Relaxed crystal structures

SrGeO2(OH)2 (Cc), relaxed in r2SCAN+rVV10:
{"group": "Cc", "cell": {"a": 6.699, "b": 10.433, "c": 6.188, "beta": 122.43}, "sites": [["Sr", "4a", 0.5, 0.1151, 0], ["Ge", "4a", 0.001, 0.1182, 0.0031], ["O", "4a", 0.9769, 0.1729, 0.2636], ["O", "4a", 0.7186, 0.0769, 0.7586], ["O", "4a", 0.1062, 0.2526, 0.9101], ["O", "4a", 0.213, 0.9999, 0.101], ["H", "4a", 0.0721, 0.1072, 0.4066], ["H", "4a", 0.1523, 0.3221, 0.0462]]}

SrBe(OH)4 (Cc), relaxed in r2SCAN+rVV10:
{"group": "Cc", "cell": {"a": 6.38, "b": 12.182, "c": 5.504, "beta": 126.39}, "sites": [["Sr", "4a", 0.5, 0.1447, 0], ["Be", "4a", 0.0802, 0.1224, 0.121], ["O", "4a", 1.0525, 0.1615, 0.3902], ["O", "4a", 0.8172, 0.0502, 0.8772], ["O", "4a", 0.1065, 0.2284, 0.96], ["O", "4a", 0.338, 0.0455, 0.2688], ["H", "4a", 1.0412, 0.0911, 0.4643], ["H", "4a", 0.8109, 1.0008, 1.0117], ["H", "4a", 0.2398, 0.2704, 1.1356], ["H", "4a", 0.4679, 0.0708, 0.4728]]}

SrBeF4 (Fddd), relaxed in r2SCAN+rVV10:
{"group": "Fddd", "origin": 2, "cell": {"a": 6.293, "b": 8.993, "c": 11.203}, "sites": [["Sr", "8a", 0.125, 0.125, 0.125], ["Be", "8b", 0.125, 0.125, 0.625], ["F", "32h", 0.0263, 0.2776, 0.9519]]}

SrH3BO4 (Cc), relaxed in r2SCAN+rVV10:
{"group": "Cc", "cell": {"a": 5.363, "b": 12.33, "c": 5.572, "beta": 121.82}, "sites": [["Sr", "4a", 0.5, 0.1377, 0], ["B", "4a", 0.1801, 0.1289, 0.3212], ["O", "4a", 0.0626, 0.1478, 0.4921], ["O", "4a", 0.9805, 0.0723, 1.0487], ["O", "4a", 0.2377, 0.2349, 1.2191], ["O", "4a", 0.463, 0.0652, 0.4555], ["H", "4a", 1.0057, -0.0071, 0.0488], ["H", "4a", 0.4151, 0.2673, 0.3738], ["H", "4a", 0.6351, 0.1074, 0.585]]}

SrBe(OH)4 (C2), relaxed in r2SCAN+rVV10:
{"group": "C2", "cell": {"a": 8.477, "b": 4.503, "c": 6.445, "beta": 134.72}, "sites": [["Be", "2a", 0, 0, 0], ["Sr", "2b", 0, -0.0269, 0.5], ["O", "4c", 0.1411, 0.2166, 0.2887], ["O", "4c", 0.831, 0.783, 0.9716], ["H", "4c", 0.0789, 0.4145, 0.2303], ["H", "4c", 0.7306, 0.9243, 0.9445]]}

SrBe(OH)4 (P21), relaxed in r2SCAN+rVV10:
{"group": "P2_1", "cell": {"a": 5.822, "b": 4.667, "c": 6.443, "beta": 92.85}, "sites": [["Sr", "2a", 0.2272, 0, 0.2352], ["Be", "2a", 0.2573, 0.9625, 0.7423], ["O", "2a", 0.0483, 0.1286, 0.6126], ["O", "2a", 0.147, 0.7173, 0.8916], ["O", "2a", 0.3942, 0.2054, 0.8856], ["O", "2a", 0.447, 0.8214, 0.5948], ["H", "2a", 0.0427, 0.4791, 0.4575], ["H", "2a", 0.2266, 0.535, 0.88], ["H", "2a", 0.4288, 0.6329, 0.5303], ["H", "2a", 0.4756, 0.6094, 0.0462]]}

SrBe(OH)4 (P21), relaxed in r2SCAN:
{"group": "P2_1", "cell": {"a": 5.854, "b": 4.695, "c": 6.477, "beta": 92.87}, "sites": [["Sr", "2a", 0.2271, 0, 0.235], ["Be", "2a", 0.2578, 0.9656, 0.742], ["O", "2a", 0.0505, 0.1316, 0.6123], ["O", "2a", 0.146, 0.7213, 0.8896], ["O", "2a", 0.3945, 0.2056, 0.8861], ["O", "2a", 0.447, 0.8242, 0.5957], ["H", "2a", 0.0408, 0.483, 0.4559], ["H", "2a", 0.2261, 0.5411, 0.8786], ["H", "2a", 0.4281, 0.6372, 0.532], ["H", "2a", 0.4772, 0.6071, 0.0469]]}
